Relaxed structures from a DFT study of P on Ge's site at the perfect screw dislocation in Ge (Fd-3m)

They can include metastable forms and reference structures, such as a clean host or a free molecule. Learned potentials proposed many of the starting structures, and made any amorphous part.

The defect in the dipole's cell (Ge575P, charge -1), relaxed in r2SCAN:
576
Lattice="21.2816 -19.7002 2.0054 20.7081 19.7002 -2.014 0 0 16.0607" pbc="T T T"
Ge 30.175 10.244 -1.003
Ge 27.843 9.464 -0.779
Ge 13.866 6.912 -0.665
Ge 13.87 9.374 -0.734
Ge 25.528 6.185 -0.567
Ge 16.19 10.209 -0.584
Ge 23.178 10.285 -0.569
Ge 25.488 13.591 -0.608
Ge 18.555 6.138 -0.492
Ge 20.87 6.982 -0.483
Ge 20.859 9.442 -0.525
Ge 16.188 12.669 -0.547
Ge 23.169 12.747 -0.513
Ge 18.503 13.51 -0.468
Ge 18.588 3.681 -0.348
Ge 18.478 15.969 -0.327
Ge 20.783 16.823 -0.305
Ge 14.19 -0.475 0.047
Ge 33.868 0.291 0.013
Ge 16.447 0.378 -0.039
Ge 40.803 0.404 0.011
Ge 20.711 19.279 -0.045
Ge 5.836 0.473 0.088
Ge 25.759 -3.659 0.403
Ge 14.116 -2.94 0.372
Ge 5.714 2.922 0.375
Ge 36.063 3.611 0.419
Ge 30.156 0.523 0.463
Ge 28.08 -2.819 0.558
Ge 33.742 2.751 0.564
Ge 8.047 3.674 0.629
Ge 11.827 -6.299 0.748
Ge 11.837 -3.879 0.668
Ge 8.047 6.155 0.73
Ge 30.473 -6.947 0.861
Ge 31.353 6.96 0.88
Ge 10.362 9.428 1.003
Ge 31.36 9.423 0.953
Ge 9.474 -6.994 1.085
Ge 10.361 6.959 1.086
Ge 32.785 -6.135 1.215
Ge 29 6.261 1.207
Ge 12.698 10.205 1.228
Ge 32.786 -3.648 1.314
Ge 28.991 3.838 1.283
Ge 26.678 10.29 1.276
Ge 26.675 12.758 1.343
Ge 7.065 -2.776 1.44
Ge 12.753 2.799 1.401
Ge 15.052 6.105 1.389
Ge 24.36 7.008 1.45
Ge 17.364 9.402 1.44
Ge 24.352 9.469 1.42
Ge 15.072 3.645 1.543
Ge 22.042 6.167 1.532
Ge 17.372 6.943 1.488
Ge 19.682 10.243 1.483
Ge 19.671 12.702 1.532
Ge 15.02 13.481 1.454
Ge 21.984 13.547 1.52
Ge 4.75 -3.641 1.565
Ge 35.126 -2.929 1.614
Ge 26.71 2.915 1.586
Ge 10.754 -0.568 1.674
Ge 19.761 2.857 1.695
Ge 22.067 3.707 1.667
Ge 21.952 16.004 1.669
Ge 26.669 0.451 1.899
Ge 17.54 -0.453 2.03
Ge 35.059 -0.487 1.991
Ge 24.4 -0.395 1.982
Ge 2.287 0.439 1.994
Ge 12.971 0.37 1.961
Ge 19.841 0.403 1.971
Ge 37.354 0.377 2.032
Ge 6.972 -0.341 2.118
Ge 20.035 -16.84 2.281
Ge 22.342 -15.984 2.301
Ge 22.242 -3.697 2.299
Ge 17.596 -2.911 2.274
Ge 24.548 -2.842 2.341
Ge 22.321 -13.525 2.436
Ge 19.958 -7.001 2.438
Ge 22.274 -6.155 2.446
Ge 15.289 -3.757 2.382
Ge 37.263 2.826 2.372
Ge 4.542 3.741 2.39
Ge 17.653 -12.771 2.484
Ge 24.636 -12.683 2.511
Ge 17.648 -10.308 2.531
Ge 24.637 -10.222 2.543
Ge 19.966 -9.462 2.485
Ge 15.302 -6.215 2.523
Ge 15.332 -13.617 2.58
Ge 26.961 -6.916 2.617
Ge 10.626 -2.894 2.614
Ge 12.986 -9.502 2.738
Ge 26.954 -9.375 2.682
Ge 12.989 -7.051 2.743
Ge 29.318 -3.644 2.691
Ge 32.54 3.644 2.689
Ge 29.3 -6.118 2.81
Ge 9.2 3.007 2.762
Ge 32.543 6.113 2.815
Ge 9.102 0.596 3.048
Ge 30.177 10.263 3.018
Ge 30.077 0.612 3.05
Ge 33.983 -7.038 3.224
Ge 8.301 -6.132 3.163
Ge 30.183 3.028 3.235
Ge 11.55 6.116 3.165
Ge 8.316 -3.656 3.285
Ge 31.632 -2.877 3.348
Ge 11.552 3.645 3.311
Ge 27.839 7.03 3.268
Ge 13.87 9.391 3.284
Ge 27.842 9.485 3.262
Ge 13.876 6.928 3.353
Ge 16.194 10.212 3.433
Ge 23.174 10.277 3.444
Ge 25.486 13.577 3.395
Ge 18.547 6.131 3.521
Ge 25.522 6.199 3.456
Ge 20.864 6.976 3.529
Ge 20.855 9.435 3.488
Ge 16.187 12.67 3.473
Ge 23.167 12.738 3.498
Ge 18.501 13.513 3.55
Ge 36.291 -3.763 3.61
Ge 3.546 -2.837 3.635
Ge 16.262 2.821 3.614
Ge 25.536 3.741 3.584
Ge 38.596 -2.913 3.71
Ge 23.231 2.894 3.699
Ge 18.576 3.671 3.663
Ge 18.477 15.972 3.696
Ge 20.78 16.825 3.717
Ge 27.944 -0.34 3.899
Ge 38.562 -0.457 3.979
Ge 3.376 -0.393 3.992
Ge 21.004 -0.421 4.007
Ge 16.309 0.373 3.984
Ge 23.285 0.44 3.969
Ge 40.853 0.401 4.016
Ge 20.701 19.277 4.013
Ge 13.99 -0.489 4.097
Ge 33.979 0.372 4.073
Ge 5.635 0.458 4.07
Ge 23.519 -16.808 4.281
Ge 18.866 -16.026 4.329
Ge 18.765 -3.732 4.299
Ge 21.07 -2.876 4.272
Ge 31.765 -0.571 4.337
Ge 18.791 -6.19 4.439
Ge 25.745 -3.64 4.417
Ge 14.115 -2.938 4.387
Ge 5.71 2.921 4.393
Ge 36.072 3.645 4.443
Ge 18.836 -13.566 4.469
Ge 25.807 -13.502 4.521
Ge 21.152 -12.72 4.455
Ge 21.143 -10.259 4.495
Ge 23.462 -9.416 4.535
Ge 16.477 -7.031 4.518
Ge 23.455 -6.954 4.481
Ge 28.06 -2.779 4.539
Ge 14.165 -12.789 4.634
Ge 16.48 -9.491 4.555
Ge 25.774 -6.107 4.577
Ge 11.781 -3.689 4.644
Ge 33.753 2.804 4.594
Ge 28.128 -12.685 4.693
Ge 14.165 -10.334 4.697
Ge 28.13 -10.228 4.706
Ge 11.783 -6.169 4.75
Ge 7.99 3.859 4.684
Ge 8 6.278 4.761
Ge 30.469 -6.984 4.886
Ge 31.354 6.955 4.89
Ge 30.46 -9.445 4.96
Ge 10.365 9.426 5.021
Ge 31.357 9.42 4.965
Ge 9.469 -6.971 5.111
Ge 10.356 6.967 5.095
Ge 32.824 -6.293 5.22
Ge 29.024 6.189 5.233
Ge 32.832 -3.872 5.29
Ge 29.016 3.73 5.326
Ge 12.701 10.194 5.265
Ge 26.66 10.315 5.296
Ge 7.075 -2.817 5.424
Ge 15.049 6.097 5.41
Ge 24.345 9.472 5.437
Ge 26.659 12.77 5.367
Ge 12.764 2.762 5.45
Ge 22.034 6.172 5.547
Ge 17.372 6.935 5.507
Ge 24.348 7.014 5.468
Ge 17.364 9.397 5.457
Ge 19.684 10.241 5.499
Ge 19.676 12.702 5.546
Ge 15.016 13.482 5.474
Ge 21.993 13.548 5.535
Ge 4.757 -3.662 5.567
Ge 35.113 -2.942 5.615
Ge 26.701 2.924 5.598
Ge 15.08 3.627 5.568
Ge 9.071 0.551 5.691
Ge 19.752 2.859 5.708
Ge 22.057 3.714 5.683
Ge 21.962 16.009 5.683
Ge 26.781 0.47 5.894
Ge 17.536 -0.456 5.995
Ge 35.179 -0.483 5.986
Ge 6.854 -0.388 5.984
Ge 24.477 -0.385 5.995
Ge 19.819 0.403 5.96
Ge 37.439 0.37 6.037
Ge 12.856 0.327 6.128
Ge 2.291 0.435 6.07
Ge 20.047 -16.845 6.297
Ge 22.352 -15.995 6.315
Ge 22.245 -3.689 6.317
Ge 17.589 -2.91 6.281
Ge 15.285 -3.76 6.401
Ge 24.554 -2.833 6.365
Ge 37.274 2.816 6.379
Ge 4.539 3.739 6.404
Ge 22.328 -13.535 6.451
Ge 17.659 -12.756 6.501
Ge 24.642 -12.692 6.527
Ge 17.652 -10.296 6.549
Ge 19.97 -9.454 6.504
Ge 19.961 -6.995 6.458
Ge 15.303 -6.218 6.531
Ge 22.276 -6.149 6.464
Ge 15.341 -13.595 6.605
Ge 24.633 -10.233 6.558
Ge 26.95 -6.952 6.624
Ge 9.201 2.876 6.631
Ge 12.98 -9.496 6.723
Ge 26.958 -9.417 6.69
Ge 12.981 -7.036 6.707
Ge 29.266 -3.666 6.668
Ge 32.506 3.637 6.717
Ge 29.274 -6.136 6.816
Ge 10.63 -3.021 6.779
Ge 32.525 6.11 6.833
Ge 31.707 -0.619 6.936
Ge 30.174 10.251 7.032
Ge 10.726 -0.611 7.063
Ge 8.281 -6.128 7.19
Ge 31.619 -3.033 7.207
Ge 11.529 6.113 7.176
Ge 33.987 -7.059 7.279
Ge 8.279 -3.659 7.334
Ge 30.173 2.91 7.312
Ge 11.512 3.638 7.297
Ge 27.829 7.043 7.252
Ge 13.868 9.374 7.308
Ge 27.836 9.488 7.259
Ge 13.866 6.913 7.372
Ge 16.19 10.208 7.448
Ge 25.491 13.587 7.427
Ge 18.556 6.138 7.541
Ge 25.519 6.2 7.465
Ge 20.86 9.441 7.509
Ge 23.179 10.284 7.465
Ge 16.186 12.667 7.486
Ge 23.17 12.746 7.52
Ge 36.28 -3.76 7.619
Ge 3.568 -2.842 7.644
Ge 16.283 2.828 7.642
Ge 25.53 3.745 7.601
Ge 20.872 6.982 7.551
Ge 18.501 13.509 7.563
Ge 38.583 -2.913 7.729
Ge 23.225 2.895 7.708
Ge 18.59 3.68 7.687
Ge 18.475 15.968 7.706
Ge 20.78 16.822 7.727
Ge 33.824 0.3 7.931
Ge 38.515 -0.462 8.038
Ge 3.52 -0.394 8.021
Ge 20.97 -0.42 8.007
Ge 27.822 -0.388 7.995
Ge 16.453 0.381 7.995
Ge 23.263 0.438 7.952
Ge 20.703 19.278 7.995
Ge 14.194 -0.473 8.079
Ge 40.8 0.4 8.052
Ge 5.838 0.472 8.123
Ge 30.023 0.599 8.191
Ge 23.513 -16.807 8.311
Ge 18.87 -16.024 8.34
Ge 18.758 -3.726 8.313
Ge 21.064 -2.875 8.287
Ge 25.748 -3.661 8.429
Ge 14.118 -2.938 8.404
Ge 5.713 2.921 8.408
Ge 36.058 3.614 8.443
Ge 18.839 -13.567 8.48
Ge 25.809 -13.503 8.547
Ge 21.153 -12.722 8.466
Ge 21.144 -10.264 8.509
Ge 23.46 -9.421 8.549
Ge 16.469 -7.031 8.537
Ge 23.452 -6.961 8.496
Ge 18.783 -6.186 8.454
Ge 16.475 -9.49 8.573
Ge 25.77 -6.124 8.588
Ge 28.063 -2.815 8.573
Ge 33.741 2.746 8.57
Ge 14.148 -12.775 8.651
Ge 14.148 -10.308 8.71
Ge 11.839 -3.876 8.7
Ge 8.047 3.674 8.661
Ge 28.121 -12.667 8.761
Ge 28.125 -10.215 8.752
Ge 11.829 -6.296 8.78
Ge 8.046 6.154 8.763
Ge 30.459 -6.979 8.895
Ge 31.352 6.962 8.913
Ge 30.461 -9.442 8.975
Ge 10.36 9.429 9.039
Ge 31.361 9.424 8.985
Ge 9.475 -6.988 9.117
Ge 10.361 6.96 9.12
Ge 32.788 -6.213 9.226
Ge 28.997 6.272 9.236
Ge 32.78 -3.76 9.302
Ge 28.99 3.854 9.302
Ge 12.692 10.215 9.272
Ge 26.68 10.287 9.322
Ge 12.754 2.801 9.434
Ge 15.052 6.11 9.426
Ge 26.677 12.756 9.383
Ge 7.066 -2.777 9.473
Ge 17.373 6.944 9.521
Ge 24.361 7.01 9.489
Ge 17.363 9.404 9.473
Ge 24.352 9.47 9.456
Ge 19.681 10.244 9.516
Ge 15.011 13.488 9.481
Ge 4.752 -3.644 9.598
Ge 35.089 -2.946 9.623
Ge 26.709 2.92 9.6
Ge 15.072 3.648 9.579
Ge 22.045 6.167 9.568
Ge 19.669 12.702 9.564
Ge 21.984 13.546 9.552
Ge 10.756 -0.567 9.706
Ge 19.765 2.857 9.731
Ge 22.072 3.707 9.707
Ge 21.95 16.003 9.701
Ge 26.631 0.462 9.929
Ge 34.924 -0.502 9.989
Ge 24.376 -0.394 10.01
Ge 2.281 0.438 10.03
Ge 12.973 0.371 9.994
Ge 19.845 0.403 10.016
Ge 37.257 0.356 10.046
Ge 17.543 -0.452 10.068
Ge 6.976 -0.341 10.151
Ge 20.033 -16.844 10.318
Ge 22.34 -15.987 10.335
Ge 22.243 -3.697 10.33
Ge 17.598 -2.91 10.308
Ge 15.291 -3.756 10.414
Ge 24.548 -2.839 10.371
Ge 37.237 2.809 10.402
Ge 4.542 3.743 10.422
Ge 22.318 -13.529 10.469
Ge 17.652 -12.77 10.513
Ge 24.632 -12.687 10.542
Ge 19.966 -9.462 10.516
Ge 19.958 -7.002 10.47
Ge 22.273 -6.155 10.478
Ge 15.331 -13.615 10.606
Ge 17.648 -10.308 10.562
Ge 24.633 -10.227 10.574
Ge 26.954 -6.928 10.643
Ge 15.303 -6.214 10.555
Ge 10.627 -2.894 10.646
Ge 26.947 -9.382 10.711
Ge 29.325 -3.66 10.688
Ge 32.535 3.621 10.702
Ge 12.986 -9.501 10.77
Ge 12.991 -7.05 10.774
Ge 29.284 -6.123 10.831
Ge 30.153 0.544 10.76
Ge 9.201 3.008 10.794
Ge 32.545 6.091 10.838
Ge 9.105 0.598 11.081
Ge 30.179 10.256 11.052
Ge 8.302 -6.133 11.198
Ge 31.629 -2.845 11.239
Ge 30.189 2.939 11.198
Ge 11.55 6.119 11.198
Ge 33.97 -7.025 11.275
Ge 8.317 -3.657 11.317
Ge 11.552 3.647 11.344
Ge 27.856 7 11.318
Ge 13.864 9.406 11.325
Ge 27.85 9.465 11.305
Ge 13.873 6.939 11.391
Ge 25.485 13.577 11.43
Ge 25.53 6.192 11.491
Ge 20.855 9.435 11.521
Ge 16.191 10.219 11.464
Ge 23.174 10.277 11.478
Ge 16.18 12.678 11.501
Ge 23.166 12.737 11.531
Ge 36.274 -3.755 11.628
Ge 16.265 2.819 11.646
Ge 25.555 3.734 11.616
Ge 18.548 6.131 11.553
Ge 20.865 6.976 11.563
Ge 18.496 13.518 11.579
Ge 38.58 -2.91 11.734
Ge 3.545 -2.838 11.667
Ge 23.248 2.89 11.735
Ge 18.578 3.671 11.697
Ge 18.467 15.978 11.721
Ge 20.774 16.827 11.744
Ge 28.03 -0.309 11.839
Ge 38.499 -0.454 11.999
Ge 3.378 -0.393 12.022
Ge 16.31 0.372 12.019
Ge 23.309 0.435 12.02
Ge 40.81 0.399 12.041
Ge 20.689 19.281 12.029
Ge 13.991 -0.49 12.13
Ge 21.02 -0.42 12.053
Ge 33.785 0.28 12.109
Ge 5.636 0.46 12.101
Ge 23.518 -16.808 12.314
Ge 18.77 -3.732 12.332
Ge 21.077 -2.876 12.306
Ge 18.845 -16.036 12.358
Ge 25.774 -3.627 12.437
Ge 14.115 -2.939 12.419
Ge 31.512 -0.65 12.355
Ge 5.712 2.924 12.424
Ge 18.828 -13.574 12.499
Ge 21.145 -12.723 12.486
Ge 21.143 -10.26 12.527
Ge 23.462 -6.949 12.512
Ge 18.792 -6.191 12.47
Ge 28.09 -2.742 12.532
Ge 36.031 3.616 12.47
Ge 25.809 -13.499 12.553
Ge 16.479 -9.493 12.586
Ge 23.463 -9.413 12.566
Ge 16.478 -7.033 12.55
Ge 25.783 -6.097 12.603
Ge 33.714 2.739 12.612
Ge 14.161 -12.796 12.662
Ge 28.13 -12.679 12.725
Ge 14.165 -10.339 12.727
Ge 28.134 -10.219 12.736
Ge 11.782 -3.691 12.676
Ge 7.992 3.863 12.716
Ge 11.784 -6.172 12.782
Ge 8.003 6.284 12.792
Ge 30.471 -6.962 12.912
Ge 31.363 6.931 12.918
Ge 30.461 -9.427 12.992
Ge 31.359 9.401 12.995
Ge 9.47 -6.976 13.144
Ge 10.357 6.978 13.126
Ge 10.365 9.441 13.051
Ge 32.807 -6.215 13.262
Ge 32.795 -3.768 13.277
Ge 29.057 6.103 13.269
Ge 12.692 10.232 13.303
Ge 26.664 10.308 13.328
Ge 29.074 3.607 13.362
Ge 15.049 6.095 13.438
Ge 26.66 12.765 13.398
Ge 7.075 -2.817 13.454
Ge 12.763 2.762 13.48
Ge 17.371 6.938 13.536
Ge 24.353 7.006 13.501
Ge 17.363 9.401 13.485
Ge 24.347 9.467 13.469
Ge 19.683 10.244 13.528
Ge 15.015 13.493 13.506
Ge 4.756 -3.662 13.599
Ge 35.101 -2.935 13.642
Ge 26.728 2.902 13.629
Ge 15.08 3.626 13.596
Ge 22.037 6.169 13.579
Ge 19.674 12.705 13.574
Ge 21.991 13.55 13.564
Ge 9.071 0.552 13.722
Ge 19.758 2.858 13.739
Ge 22.065 3.71 13.713
Ge 21.96 16.011 13.71
Ge 26.897 0.454 13.905
Ge 17.541 -0.458 14.029
Ge 35.096 -0.479 14.005
Ge 6.856 -0.388 14.014
Ge 24.556 -0.388 14.031
Ge 19.825 0.402 13.997
Ge 2.283 0.438 14.092
Ge 37.375 0.366 14.07
Ge 12.852 0.326 14.157
Ge 20.036 -16.845 14.325
Ge 22.345 -15.993 14.344
Ge 22.26 -3.687 14.347
Ge 17.59 -2.913 14.312
Ge 15.285 -3.763 14.432
Ge 24.577 -2.836 14.39
Ge 37.257 2.813 14.404
Ge 4.54 3.744 14.433
Ge 22.328 -13.531 14.48
Ge 17.647 -12.767 14.531
Ge 19.967 -9.457 14.534
Ge 19.964 -6.996 14.488
Ge 22.281 -6.148 14.494
Ge 15.327 -13.617 14.633
Ge 24.645 -12.682 14.557
Ge 17.648 -10.304 14.579
Ge 24.644 -10.219 14.588
Ge 15.302 -6.222 14.562
Ge 26.972 -9.391 14.719
Ge 12.98 -7.043 14.738
Ge 26.975 -6.916 14.652
Ge 29.299 -3.58 14.687
Ge 9.201 2.877 14.66
Ge 32.515 3.609 14.749
Ge 12.979 -9.505 14.754
Ge 29.305 -6.074 14.843
Ge 10.628 -3.023 14.808
Ge 32.527 6.089 14.869
Ge 10.724 -0.613 15.093
Ge 8.28 -6.13 15.22
P 31.804 -0.489 15.247
Ge 11.529 6.114 15.203
Ge 33.971 -7.005 15.315
Ge 31.653 -2.867 15.263
Ge 11.512 3.639 15.326
Ge 27.845 7.009 15.268
Ge 8.278 -3.66 15.364
Ge 30.223 2.819 15.425
Ge 36.276 -3.751 15.645
Ge 25.547 3.727 15.629
Ge 3.565 -2.839 15.671
Ge 16.282 2.824 15.668
Ge 23.236 2.889 15.738
Ge 38.582 -2.909 15.76
Ge 38.519 -0.455 16.046
Ge 3.517 -0.391 16.043
Ge 20.994 -0.421 16.034
Ge 23.301 0.432 15.975
Ge 27.934 -0.394 16.063
Ge 23.513 -16.804 16.337
Ge 18.762 -3.726 16.342
Ge 21.07 -2.876 16.314
Ge 18.857 -16.028 16.369
Ge 18.835 -13.569 16.509
Ge 21.15 -12.722 16.496
Ge 21.145 -10.263 16.538
Ge 23.459 -6.958 16.526
Ge 18.784 -6.187 16.484
Ge 25.812 -13.496 16.576
Ge 16.473 -9.495 16.602
Ge 23.463 -9.418 16.579
Ge 16.468 -7.034 16.566
Ge 25.779 -6.119 16.619
Ge 14.147 -12.787 16.683
Ge 14.147 -10.317 16.741
Ge 28.125 -12.656 16.79
Ge 28.132 -10.199 16.781
Ge 30.468 -9.419 17.005
